Relaxed structures from a DFT study of W at the coincidence interface of Ru(0001) with N-terminated TiN(111)

They can include metastable forms and reference structures, such as a clean host or a free molecule. Learned potentials proposed many of the starting structures, and made any amorphous part.

A periodic cell (N52Ru95Ti39W), relaxed in r2SCAN with the first 42 atoms held:
187
Lattice="10.8172 0 0 -5.4086 9.368 0 0 0 21.232" pbc="T T T"
Ti 9.142 0.447 17.533
Ti 2.053 4.12 17.533
Ti -0.006 6.266 17.526
Ti 2.904 6.96 17.526
Ti -2.039 8.423 17.533
Ti 0.849 9.133 17.526
Ti 4.146 1.973 17.613
Ti 7.047 2.635 17.568
Ti -0.863 3.334 17.613
Ti 4.995 4.84 17.568
Ti -2.886 5.515 17.568
Ti 5.872 7.684 17.613
Ti 1.249 1.207 17.658
N 6.658 4.33 18.434
N 5.812 1.442 18.498
N 8.687 2.13 18.496
N 3.737 3.673 18.496
N -1.236 5.042 18.498
N 4.58 6.506 18.498
N -3.269 7.188 18.496
N 1.652 5.78 18.646
N -0.401 7.94 18.646
N 2.496 8.638 18.646
N 2.963 0.699 18.653
N 0.832 2.946 18.653
N 5.36 9.345 18.653
Ru 1.287 4.35 20.306
Ru -1.457 8.971 20.306
Ru 3.917 9.037 20.306
Ru 2.669 1.918 20.371
Ru 5.381 1.933 20.412
Ru 8.085 2.048 20.424
Ru -0.076 2.082 20.371
Ru 3.967 4.235 20.424
Ru 6.658 4.33 20.426
Ru -1.445 4.423 20.412
Ru 2.571 6.641 20.393
Ru 5.22 6.634 20.412
Ru -2.897 6.708 20.424
Ru -0.116 6.714 20.393
Ru -4.254 8.991 20.371
Ru 1.291 9.004 20.393
Ru -0.095 0.434 1.208
Ru 2.607 0.414 1.209
Ru 5.307 0.411 1.223
Ru 8.025 0.425 1.214
Ru 3.963 2.749 1.24
Ru -1.427 2.773 1.239
Ru 1.271 2.762 1.21
Ru -0.076 5.102 1.223
Ru 2.615 5.101 1.214
Ru 1.261 7.449 1.21
Ru -4.162 7.459 1.24
Ru -1.448 7.451 1.213
Ru 3.96 7.463 1.224
Ru 6.675 2.771 1.255
Ru -2.801 5.108 1.251
Ru 5.318 5.099 1.251
Ru 1.282 4.322 3.343
Ru -0.079 6.663 3.344
Ru 2.627 6.658 3.345
Ru -1.43 8.996 3.344
Ru 1.277 9.005 3.348
Ru 3.976 9.007 3.339
Ru -0.07 1.982 3.357
Ru 2.631 1.973 3.357
Ru 5.342 1.973 3.36
Ru 8.038 1.984 3.358
Ru -1.429 4.33 3.365
Ru 3.984 4.314 3.366
Ru 6.686 4.318 3.367
Ru -2.784 6.661 3.356
Ru 5.323 6.657 3.357
Ru -4.137 9.004 3.355
Ru -0.057 0.404 5.489
Ru 2.648 0.417 5.497
Ru 5.348 0.412 5.514
Ru 8.049 0.4 5.5
Ru -1.409 2.751 5.489
Ru 1.292 2.755 5.501
Ru 3.997 2.755 5.497
Ru 6.695 2.757 5.532
Ru -2.761 5.09 5.51
Ru -0.057 5.092 5.525
Ru 2.646 5.098 5.52
Ru 5.355 5.097 5.507
Ru -4.11 7.44 5.498
Ru -1.408 7.438 5.515
Ru 1.291 7.437 5.516
Ru 4 7.436 5.517
Ru -0.044 1.959 7.598
Ru 2.664 1.974 7.612
Ru 8.046 1.97 7.63
Ru -1.406 4.308 7.649
Ru 1.314 4.307 7.628
Ru 4.038 4.318 7.643
Ru -2.75 6.627 7.633
Ru 5.373 6.641 7.641
Ru -4.097 8.996 7.604
Ru -1.4 8.995 7.628
Ru 1.295 8.993 7.65
Ru 4.01 8.999 7.607
Ru 5.384 1.984 7.684
Ru 6.717 4.295 7.687
Ru -0.037 6.642 7.653
Ru 2.655 6.657 7.654
Ru 8.055 0.314 9.692
Ru -0.03 0.356 9.653
Ru 5.343 0.415 9.722
Ru 2.675 0.466 9.66
Ru -1.402 2.665 9.652
Ru 1.249 2.742 9.662
Ru 3.958 2.841 9.7
Ru -0.052 5.067 9.731
Ru 2.646 5.114 9.698
Ru -3.995 7.439 9.68
Ru -1.351 7.449 9.684
Ru 1.314 7.424 9.731
Ru 4.068 7.401 9.688
Ru -2.657 5.07 9.793
Ru 5.381 5.162 9.784
W 6.761 2.651 10.029
N 6.626 4.325 11.303
N 1.6 5.796 11.43
N 5.801 1.477 11.484
N 8.616 2.22 11.479
N -1.271 5.096 11.476
N 4.511 6.479 11.491
N -0.422 7.957 11.481
N 2.453 8.636 11.486
N 10.745 0.044 11.625
N 2.889 0.706 11.634
N 0.811 2.923 11.613
N 3.683 3.604 11.574
N -3.386 7.247 11.595
Ti 4.574 0.249 12.549
Ti 7.485 0.952 12.535
Ti -0.479 1.742 12.475
Ti 2.456 2.392 12.505
Ti 3.253 5.279 12.547
Ti 6.167 6.022 12.499
Ti -1.706 6.785 12.53
Ti 4.105 8.173 12.541
Ti -3.813 8.915 12.501
Ti 5.326 3.128 12.596
Ti 8.319 3.914 12.557
Ti 0.377 4.612 12.565
Ti 1.216 7.459 12.577
N 9.124 0.491 13.842
N 7.041 2.667 13.816
N -0.879 3.379 13.828
N 4.97 4.823 13.82
N -2.943 5.543 13.818
N -0.03 6.266 13.829
N 2.888 6.975 13.827
N 5.8 7.692 13.841
N 0.809 9.151 13.827
N 1.206 1.221 13.878
N 4.13 1.945 13.856
N 2.039 4.101 13.852
N -2.097 8.434 13.856
Ti 5.809 1.442 15.046
Ti 8.7 2.173 15.033
Ti 3.714 3.629 15.048
Ti 6.639 4.339 15.023
Ti -1.248 5.067 15.041
Ti 1.647 5.803 15.045
Ti 4.541 6.503 15.031
Ti -3.338 7.21 15.037
Ti -0.417 7.923 15.04
Ti 2.455 8.652 15.037
Ti 10.79 0.011 15.064
Ti 2.903 0.747 15.068
Ti 0.792 2.902 15.063
N 7.482 0.966 16.241
N 5.389 3.133 16.218
N 8.31 3.854 16.216
N 3.305 5.297 16.244
N 6.227 6.026 16.216
N -1.674 6.748 16.241
N 4.564 0.252 16.254
N -0.419 1.69 16.28
N 2.469 2.402 16.285
N 0.402 4.577 16.257
N 1.236 7.458 16.264
N 4.147 8.177 16.251
N -3.764 8.913 16.277

A periodic cell (N52Ru95Ti39W), relaxed in r2SCAN with the first 42 atoms held:
187
Lattice="10.8172 0 0 -5.4086 9.368 0 0 0 21.232" pbc="T T T"
Ti 9.142 0.447 17.533
Ti 2.053 4.12 17.533
Ti -0.006 6.266 17.526
Ti 2.904 6.96 17.526
Ti -2.039 8.423 17.533
Ti 0.849 9.133 17.526
Ti 4.146 1.973 17.613
Ti 7.047 2.635 17.568
Ti -0.863 3.334 17.613
Ti 4.995 4.84 17.568
Ti -2.886 5.515 17.568
Ti 5.872 7.684 17.613
Ti 1.249 1.207 17.658
N 6.658 4.33 18.434
N 5.812 1.442 18.498
N 8.687 2.13 18.496
N 3.737 3.673 18.496
N -1.236 5.042 18.498
N 4.58 6.506 18.498
N -3.269 7.188 18.496
N 1.652 5.78 18.646
N -0.401 7.94 18.646
N 2.496 8.638 18.646
N 2.963 0.699 18.653
N 0.832 2.946 18.653
N 5.36 9.345 18.653
Ru 1.287 4.35 20.306
Ru -1.457 8.971 20.306
Ru 3.917 9.037 20.306
Ru 2.669 1.918 20.371
Ru 5.381 1.933 20.412
Ru 8.085 2.048 20.424
Ru -0.076 2.082 20.371
Ru 3.967 4.235 20.424
Ru 6.658 4.33 20.426
Ru -1.445 4.423 20.412
Ru 2.571 6.641 20.393
Ru 5.22 6.634 20.412
Ru -2.897 6.708 20.424
Ru -0.116 6.714 20.393
Ru -4.254 8.991 20.371
Ru 1.291 9.004 20.393
Ru -0.108 0.437 1.21
Ru 2.594 0.419 1.211
Ru 5.292 0.415 1.222
Ru 8.014 0.431 1.21
Ru -1.44 2.776 1.24
Ru 1.258 2.769 1.211
Ru 3.949 2.752 1.24
Ru 6.662 2.776 1.25
Ru -2.815 5.113 1.249
Ru -0.087 5.107 1.222
Ru 2.6 5.105 1.21
Ru 5.307 5.105 1.249
Ru -4.174 7.465 1.24
Ru -1.462 7.457 1.21
Ru 1.248 7.454 1.217
Ru 3.948 7.471 1.222
Ru -0.107 6.673 3.344
Ru 2.601 6.67 3.344
Ru 1.25 9.017 3.344
Ru 3.946 9.02 3.349
Ru -0.101 1.993 3.359
Ru 2.603 1.982 3.36
Ru 5.313 1.985 3.355
Ru 8.01 1.995 3.353
Ru -1.458 4.341 3.356
Ru 1.255 4.333 3.35
Ru 3.958 4.326 3.354
Ru 6.657 4.331 3.363
Ru -2.815 6.67 3.354
Ru 5.297 6.667 3.355
Ru -4.167 9.015 3.359
Ru -1.458 9.007 3.351
Ru -0.104 0.426 5.501
Ru 2.6 0.433 5.501
Ru 5.294 0.434 5.51
Ru 8.007 0.429 5.503
Ru -1.458 2.766 5.5
Ru 1.242 2.772 5.501
Ru 3.945 2.773 5.499
Ru 6.648 2.777 5.511
Ru -2.811 5.106 5.512
Ru -0.106 5.104 5.512
Ru 2.598 5.113 5.503
Ru 5.31 5.117 5.511
Ru -4.159 7.458 5.5
Ru -1.458 7.456 5.503
Ru 1.246 7.455 5.526
Ru 3.959 7.46 5.51
Ru -0.109 1.987 7.612
Ru 2.597 1.993 7.612
Ru 7.985 2.002 7.637
Ru 1.253 4.335 7.614
Ru 3.972 4.344 7.636
Ru -2.81 6.649 7.637
Ru -0.084 6.67 7.633
Ru 2.592 6.696 7.633
Ru -4.158 9.015 7.612
Ru -1.459 9.008 7.615
Ru 1.23 8.999 7.634
Ru 3.944 9.021 7.614
Ru 5.303 1.998 7.651
Ru -1.466 4.328 7.652
Ru 6.655 4.332 7.684
Ru 5.31 6.669 7.651
Ru -0.085 0.377 9.659
Ru 7.985 0.376 9.665
Ru 2.63 0.473 9.659
Ru 5.29 0.457 9.711
Ru -1.499 2.667 9.696
Ru 1.193 2.78 9.659
Ru 3.882 2.856 9.695
Ru -0.125 5.09 9.71
Ru 2.562 5.158 9.664
Ru -4.054 7.471 9.696
Ru -1.404 7.464 9.665
Ru 3.98 7.452 9.711
Ru 6.583 2.723 9.792
Ru -2.734 5.075 9.792
Ru 5.294 5.2 9.791
W 1.246 7.455 9.998
N 6.658 4.33 11.294
N 1.631 5.86 11.444
N -0.323 7.923 11.442
N 2.438 8.582 11.442
N 5.854 1.414 11.479
N -1.23 5.097 11.481
N 4.531 6.487 11.479
N 10.779 0.019 11.628
N 2.924 0.69 11.628
N 8.771 2.17 11.581
N 0.861 2.92 11.628
N 3.728 3.583 11.581
N -3.342 7.245 11.58
Ti 7.531 0.961 12.537
Ti -0.394 1.718 12.507
Ti 2.511 2.378 12.506
Ti 5.426 3.089 12.488
Ti 8.352 3.886 12.489
Ti 3.303 5.262 12.536
Ti 6.2 6.023 12.488
Ti -1.676 6.774 12.538
Ti -3.778 8.901 12.508
Ti 4.599 0.241 12.563
Ti 0.415 4.595 12.561
Ti 4.144 8.161 12.562
Ti 1.249 7.455 12.72
N 9.15 0.476 13.848
N 4.172 1.934 13.839
N 7.068 2.656 13.8
N -0.84 3.378 13.839
N 2.072 4.1 13.849
N 5.002 4.815 13.8
N -2.913 5.524 13.8
N 5.823 7.682 13.838
N -2.067 8.419 13.849
N 1.249 1.209 13.893
N -0.011 6.251 13.851
N 2.921 6.965 13.852
N 0.837 9.147 13.852
Ti 5.828 1.424 15.036
Ti 8.733 2.168 15.032
Ti 3.747 3.616 15.032
Ti 6.658 4.331 14.998
Ti -1.228 5.066 15.035
Ti 4.555 6.504 15.035
Ti -3.325 7.21 15.032
Ti 10.815 0.001 15.07
Ti 2.92 0.729 15.071
Ti 0.828 2.896 15.07
Ti 1.671 5.789 15.059
Ti -0.404 7.92 15.06
Ti 2.481 8.653 15.059
N 7.499 0.969 16.243
N 5.407 3.13 16.208
N 8.322 3.848 16.208
N 3.326 5.284 16.242
N 6.244 6.014 16.208
N -1.668 6.74 16.243
N 4.578 0.251 16.259
N -0.402 1.688 16.284
N 2.49 2.398 16.284
N 0.414 4.57 16.259
N 1.249 7.453 16.273
N 4.164 8.172 16.259
N -3.749 8.907 16.284

A periodic cell (N52Ru95Ti39W), relaxed in r2SCAN with the first 42 atoms held:
187
Lattice="10.8172 0 0 -5.4086 9.368 0 0 0 21.232" pbc="T T T"
Ti 9.142 0.447 17.533
Ti 2.053 4.12 17.533
Ti -0.006 6.266 17.526
Ti 2.904 6.96 17.526
Ti -2.039 8.423 17.533
Ti 0.849 9.133 17.526
Ti 4.146 1.973 17.613
Ti 7.047 2.635 17.568
Ti -0.863 3.334 17.613
Ti 4.995 4.84 17.568
Ti -2.886 5.515 17.568
Ti 5.872 7.684 17.613
Ti 1.249 1.207 17.658
N 6.658 4.33 18.434
N 5.812 1.442 18.498
N 8.687 2.13 18.496
N 3.737 3.673 18.496
N -1.236 5.042 18.498
N 4.58 6.506 18.498
N -3.269 7.188 18.496
N 1.652 5.78 18.646
N -0.401 7.94 18.646
N 2.496 8.638 18.646
N 2.963 0.699 18.653
N 0.832 2.946 18.653
N 5.36 9.345 18.653
Ru 1.287 4.35 20.306
Ru -1.457 8.971 20.306
Ru 3.917 9.037 20.306
Ru 2.669 1.918 20.371
Ru 5.381 1.933 20.412
Ru 8.085 2.048 20.424
Ru -0.076 2.082 20.371
Ru 3.967 4.235 20.424
Ru 6.658 4.33 20.426
Ru -1.445 4.423 20.412
Ru 2.571 6.641 20.393
Ru 5.22 6.634 20.412
Ru -2.897 6.708 20.424
Ru -0.116 6.714 20.393
Ru -4.254 8.991 20.371
Ru 1.291 9.004 20.393
Ru 2.616 0.442 1.207
Ru 5.318 0.44 1.225
Ru -0.086 0.463 1.213
Ru 8.035 0.453 1.214
Ru -1.417 2.8 1.245
Ru 1.279 2.793 1.209
Ru 3.973 2.776 1.24
Ru 6.684 2.8 1.249
Ru -2.795 5.136 1.25
Ru -0.065 5.131 1.224
Ru 2.622 5.131 1.214
Ru -4.153 7.488 1.241
Ru -1.44 7.48 1.212
Ru 1.271 7.477 1.209
Ru 3.968 7.496 1.224
Ru 5.329 5.129 1.252
Ru -0.057 6.726 3.337
Ru 2.647 6.724 3.349
Ru -1.414 9.06 3.338
Ru 1.3 9.067 3.342
Ru -0.055 2.049 3.369
Ru 2.649 2.035 3.357
Ru 5.359 2.037 3.357
Ru 8.061 2.046 3.358
Ru -1.409 4.39 3.357
Ru 1.299 4.385 3.352
Ru 4.001 4.379 3.357
Ru 6.702 4.382 3.371
Ru -2.77 6.724 3.355
Ru 5.34 6.72 3.36
Ru -4.122 9.066 3.356
Ru 3.993 9.074 3.352
Ru -0.03 0.505 5.501
Ru 2.678 0.513 5.487
Ru 5.385 0.519 5.508
Ru 8.088 0.521 5.52
Ru -1.383 2.858 5.527
Ru 1.325 2.856 5.495
Ru 4.028 2.86 5.497
Ru 6.737 2.863 5.502
Ru -2.729 5.196 5.496
Ru -0.019 5.202 5.512
Ru 2.678 5.202 5.518
Ru 5.39 5.207 5.521
Ru -4.079 7.545 5.503
Ru -1.371 7.545 5.499
Ru 1.328 7.548 5.515
Ru 4.032 7.55 5.532
Ru -0.025 2.103 7.632
Ru 2.709 2.094 7.595
Ru 5.413 2.114 7.625
Ru 1.346 4.444 7.624
Ru 4.072 4.45 7.63
Ru -2.702 6.769 7.62
Ru 0.011 6.784 7.642
Ru 2.7 6.798 7.65
Ru -4.056 9.132 7.609
Ru -1.359 9.128 7.6
Ru 8.123 2.131 7.702
Ru -1.351 4.444 7.659
Ru 6.766 4.45 7.662
Ru 5.408 6.785 7.653
Ru 1.36 9.142 7.661
Ru 4.036 9.153 7.652
Ru 1.354 2.866 9.636
Ru 0.013 0.477 9.678
Ru 2.731 0.571 9.653
Ru 5.415 0.644 9.674
Ru 4.013 2.964 9.683
Ru 6.686 2.955 9.746
Ru -2.639 5.276 9.729
Ru 2.679 5.253 9.677
Ru -3.948 7.57 9.671
Ru -1.258 7.617 9.684
Ru 1.395 7.625 9.715
Ru 4.081 7.555 9.707
Ru 8.116 0.569 9.807
Ru 0.097 5.266 9.769
Ru 5.425 5.309 9.79
W -1.219 2.901 9.973
N -1.296 4.804 11.292
N 6.554 4.277 11.405
N 1.583 5.705 11.438
N 2.451 8.545 11.446
N 8.672 1.99 11.482
N 4.499 6.418 11.465
N -0.461 7.839 11.541
N 2.845 0.652 11.641
N 5.788 1.327 11.554
N 0.699 2.81 11.555
N 3.675 3.531 11.591
N -3.424 7.155 11.581
N 5.334 9.315 11.626
Ti 4.517 0.137 12.51
Ti 2.415 2.338 12.492
Ti 5.351 2.998 12.477
Ti 8.23 3.777 12.547
Ti 3.248 5.212 12.547
Ti 6.141 5.922 12.526
Ti -1.748 6.643 12.471
Ti -3.824 8.818 12.51
Ti 7.459 0.856 12.589
Ti -0.442 1.601 12.605
Ti 0.385 4.522 12.578
Ti 1.197 7.386 12.569
Ti 4.102 8.084 12.564
N 7.019 2.595 13.811
N -0.896 3.308 13.828
N 2.014 4.03 13.835
N 4.944 4.762 13.826
N -2.953 5.458 13.797
N -0.057 6.183 13.805
N 2.868 6.911 13.828
N -2.117 8.342 13.841
N 0.782 9.074 13.836
N 9.107 0.416 13.866
N 1.207 1.153 13.891
N 4.106 1.881 13.851
N 5.786 7.63 13.854
Ti 5.784 1.392 15.034
Ti 3.695 3.583 15.036
Ti 6.613 4.28 15.011
Ti -1.267 4.993 15.023
Ti 1.629 5.743 15.034
Ti 4.523 6.471 15.05
Ti -3.352 7.144 15.023
Ti -0.432 7.853 15.022
Ti 2.447 8.595 15.044
Ti 2.87 0.693 15.066
Ti 8.7 2.121 15.05
Ti 0.778 2.85 15.076
Ti 5.367 9.322 15.084
N 4.554 0.212 16.243
N 7.467 0.932 16.241
N 5.372 3.091 16.213
N 8.295 3.816 16.213
N 3.297 5.262 16.242
N 6.216 5.984 16.213
N -1.686 6.706 16.232
N -0.425 1.66 16.293
N 2.467 2.366 16.283
N 0.391 4.546 16.256
N 1.225 7.426 16.262
N 4.137 8.143 16.265
N -3.765 8.869 16.278

A periodic cell (N52Ru95Ti39W), relaxed in r2SCAN with the first 42 atoms held:
187
Lattice="10.8172 0 0 -5.4086 9.368 0 0 0 21.232" pbc="T T T"
Ti 9.142 0.447 17.533
Ti 2.053 4.12 17.533
Ti -0.006 6.266 17.526
Ti 2.904 6.96 17.526
Ti -2.039 8.423 17.533
Ti 0.849 9.133 17.526
Ti 4.146 1.973 17.613
Ti 7.047 2.635 17.568
Ti -0.863 3.334 17.613
Ti 4.995 4.84 17.568
Ti -2.886 5.515 17.568
Ti 5.872 7.684 17.613
Ti 1.249 1.207 17.658
N 6.658 4.33 18.434
N 5.812 1.442 18.498
N 8.687 2.13 18.496
N 3.737 3.673 18.496
N -1.236 5.042 18.498
N 4.58 6.506 18.498
N -3.269 7.188 18.496
N 1.652 5.78 18.646
N -0.401 7.94 18.646
N 2.496 8.638 18.646
N 2.963 0.699 18.653
N 0.832 2.946 18.653
N 5.36 9.345 18.653
Ru 1.287 4.35 20.306
Ru -1.457 8.971 20.306
Ru 3.917 9.037 20.306
Ru 2.669 1.918 20.371
Ru 5.381 1.933 20.412
Ru 8.085 2.048 20.424
Ru -0.076 2.082 20.371
Ru 3.967 4.235 20.424
Ru 6.658 4.33 20.426
Ru -1.445 4.423 20.412
Ru 2.571 6.641 20.393
Ru 5.22 6.634 20.412
Ru -2.897 6.708 20.424
Ru -0.116 6.714 20.393
Ru -4.254 8.991 20.371
Ru 1.291 9.004 20.393
Ru -0.11 0.444 1.21
Ru 2.589 0.427 1.21
Ru 5.29 0.423 1.223
Ru 8.009 0.439 1.213
Ru -1.443 2.785 1.239
Ru 1.256 2.776 1.208
Ru 3.946 2.761 1.241
Ru -2.818 5.12 1.248
Ru -0.091 5.116 1.222
Ru 2.599 5.113 1.212
Ru -4.178 7.473 1.239
Ru -1.464 7.464 1.212
Ru 1.245 7.462 1.21
Ru 3.945 7.477 1.228
Ru 6.658 2.783 1.25
Ru 5.303 5.112 1.251
Ru 1.248 4.347 3.341
Ru -0.114 6.69 3.339
Ru 2.594 6.688 3.346
Ru -1.466 9.024 3.343
Ru 1.245 9.032 3.344
Ru 3.94 9.035 3.343
Ru -0.106 2.01 3.355
Ru 2.596 1.999 3.359
Ru 5.306 2.001 3.36
Ru 8.004 2.011 3.353
Ru 3.949 4.346 3.36
Ru 6.652 4.347 3.361
Ru -1.462 4.358 3.355
Ru -2.818 6.687 3.352
Ru 5.288 6.686 3.359
Ru -4.174 9.031 3.364
Ru -0.112 0.451 5.493
Ru 2.591 0.461 5.499
Ru 5.288 0.46 5.518
Ru 7.985 0.457 5.507
Ru -1.467 2.794 5.492
Ru 1.23 2.797 5.498
Ru 3.934 2.807 5.504
Ru 6.634 2.806 5.506
Ru -2.821 5.133 5.504
Ru -0.116 5.138 5.515
Ru 2.589 5.139 5.504
Ru 5.294 5.146 5.508
Ru -4.166 7.486 5.493
Ru -1.462 7.481 5.511
Ru 1.233 7.488 5.506
Ru 3.94 7.483 5.539
Ru -0.121 2.015 7.606
Ru 2.579 2.031 7.609
Ru 5.287 2.041 7.644
Ru 7.971 2.049 7.624
Ru -1.479 4.364 7.649
Ru 1.237 4.363 7.611
Ru 3.96 4.398 7.642
Ru -2.818 6.677 7.628
Ru -0.108 6.711 7.65
Ru -4.17 9.049 7.605
Ru -1.48 9.045 7.615
Ru 1.225 9.046 7.647
Ru 3.94 9.054 7.619
Ru 6.636 4.375 7.677
Ru 2.587 6.726 7.666
Ru 5.294 6.713 7.657
Ru -0.073 0.399 9.659
Ru 2.611 0.508 9.661
Ru 5.282 0.523 9.69
Ru 7.962 0.472 9.673
Ru -1.506 2.71 9.685
Ru 1.174 2.798 9.66
Ru 3.872 2.905 9.684
Ru -0.141 5.117 9.699
Ru 2.52 5.178 9.694
Ru -4.041 7.509 9.68
Ru -1.439 7.508 9.694
Ru 6.552 2.793 9.77
Ru -2.757 5.11 9.794
Ru 5.262 5.264 9.811
Ru 1.231 7.532 9.76
W 3.856 7.539 9.877
N 6.651 4.324 11.313
N 2.594 8.532 11.362
N 5.877 1.391 11.481
N -1.233 5.064 11.475
N 1.671 5.747 11.511
N 4.562 6.491 11.487
N -0.366 7.904 11.465
N 2.923 0.672 11.63
N 8.769 2.129 11.557
N 0.87 2.887 11.634
N 3.748 3.546 11.6
N -3.347 7.226 11.574
N 5.362 9.343 11.631
Ti 4.61 0.201 12.535
Ti 7.545 0.921 12.542
Ti -0.39 1.685 12.493
Ti 2.519 2.353 12.512
Ti 5.445 3.054 12.486
Ti 8.357 3.848 12.478
Ti 0.432 4.573 12.548
Ti 3.32 5.225 12.54
Ti 6.233 5.989 12.52
Ti -1.669 6.746 12.526
Ti -3.777 8.88 12.512
Ti 1.249 7.405 12.595
Ti 4.168 8.152 12.69
N 4.182 1.912 13.846
N 7.082 2.631 13.797
N -0.837 3.351 13.84
N 5.011 4.795 13.814
N -2.906 5.506 13.8
N 0.003 6.231 13.826
N 2.918 6.939 13.848
N -2.061 8.402 13.85
N 0.853 9.113 13.815
N 9.164 0.465 13.865
N 1.255 1.191 13.895
N 2.081 4.074 13.86
N 5.84 7.669 13.861
Ti 5.833 1.405 15.031
Ti 8.741 2.137 15.028
Ti 3.759 3.601 15.042
Ti 6.666 4.306 15.002
Ti -1.232 5.047 15.03
Ti 1.683 5.785 15.043
Ti -3.32 7.198 15.036
Ti -0.386 7.904 15.036
Ti 2.932 0.712 15.071
Ti 0.832 2.88 15.072
Ti 4.569 6.486 15.058
Ti 2.475 8.628 15.056
Ti -5.398 9.358 15.084
N 7.498 0.954 16.242
N 5.414 3.112 16.21
N 8.332 3.838 16.207
N 3.328 5.274 16.246
N 6.251 5.999 16.213
N -1.658 6.729 16.237
N 4.583 0.237 16.254
N -0.397 1.682 16.289
N 2.494 2.389 16.282
N 0.418 4.562 16.252
N 1.248 7.443 16.27
N 4.165 8.162 16.265
N -3.741 8.898 16.288
